Relaxed structures from a DFT study of the gas-phase protolysis SiH2Cl2 + (CH3)2NNH2 → SiHCl2NHN(CH3)2 + H2

They can include metastable forms and fragments. Learned potentials proposed many of the starting structures.

A free molecule (2 C, 2 Cl, 8 H, 2 N and 1 Si atoms, singlet), relaxed in ωB97X-D3(BJ):
15
pbc="F F F"
C 1.572 0.031 -0.485
H 1.627 0.799 -1.286
H 2.199 -0.824 -0.777
H 1.97 0.459 0.445
N 0.206 -0.424 -0.263
C -0.37 -1.065 -1.436
H -0.433 -0.372 -2.301
H 0.252 -1.926 -1.722
H -1.381 -1.42 -1.196
N -0.619 0.632 0.176
H -0.625 1.472 -0.393
Si -1.027 0.541 1.816
H -1.698 -0.722 2.149
Cl 0.584 0.691 3.079
Cl -2.257 2.128 2.193

The reactants' complex (2 C, 2 Cl, 10 H, 2 N and 1 Si atoms, singlet), relaxed in ωB97X-D3(BJ):
17
pbc="F F F"
Cl -2.466 -2.764 1.57
Si -1.248 -1.277 0.711
H -1.047 -1.875 -0.616
H -0.198 -1.253 1.751
Cl -2.55 0.331 0.756
C 0.601 1.3 0.683
H 0.83 0.931 1.693
H -0.277 1.956 0.738
H 1.465 1.873 0.3
N 0.307 0.157 -0.19
C -0.091 0.589 -1.532
H 0.72 1.159 -2.02
H -0.317 -0.3 -2.133
H -0.985 1.22 -1.453
N 1.428 -0.714 -0.321
H 1.563 -1.17 0.578
H 2.264 -0.163 -0.514
